Relaxed structures: YCr4C4

In YCr4C4, every Y atom was replaced by Sc, Gd, Er or Lu. Each began in the structure of YCr4C4, and the atoms and the lattice relaxed within its symmetry.

YCr4C4 (I4/m), spin-polarized, relaxed in r2SCAN (VASP) (doubtful):
{"group": "I4/m", "cell": {"a": 7.766, "c": 3.254}, "sites": [["C", "8h", 0.0988, 0.2463, 0.5], ["Cr", "8h", 0.135, 0.6778, 0.5], ["Y", "2a", 0, 0, 0]]}

GdCr4C4 (I4/m), spin-polarized, relaxed in r2SCAN (VASP) (doubtful):
{"group": "I4/m", "cell": {"a": 7.782, "c": 3.266}, "sites": [["C", "8h", 0.0992, 0.2478, 0.5], ["Cr", "8h", 0.135, 0.6777, 0.5], ["Gd", "2a", 0, 0, 0]]}

LuCr4C4 (I4/m), relaxed in r2SCAN (VASP):
{"group": "I4/m", "cell": {"a": 7.795, "c": 3.127}, "sites": [["C", "8h", 0.0971, 0.2411, 0.5], ["Cr", "8h", 0.1344, 0.6825, 0.5], ["Lu", "2a", 0, 0, 0]]}

ScCr4C4 (I4/m), held on the lattice of YCr4C4, relaxed in PBEsol (VASP):
{"group": "I4/m", "cell": {"a": 7.726, "c": 3.157}, "sites": [["C", "8h", 0.0967, 0.2394, 0.5], ["Cr", "8h", 0.1348, 0.6814, 0.5], ["Sc", "2a", 0, 0, 0]]}

ScCr4C4 (I4/m), held on the lattice of YCr4C4, relaxed in r2SCAN (VASP):
{"group": "I4/m", "cell": {"a": 7.766, "c": 3.253}, "sites": [["C", "8h", 0.0972, 0.2444, 0.5], ["Cr", "8h", 0.1366, 0.682, 0.5], ["Sc", "2a", 0, 0, 0]]}
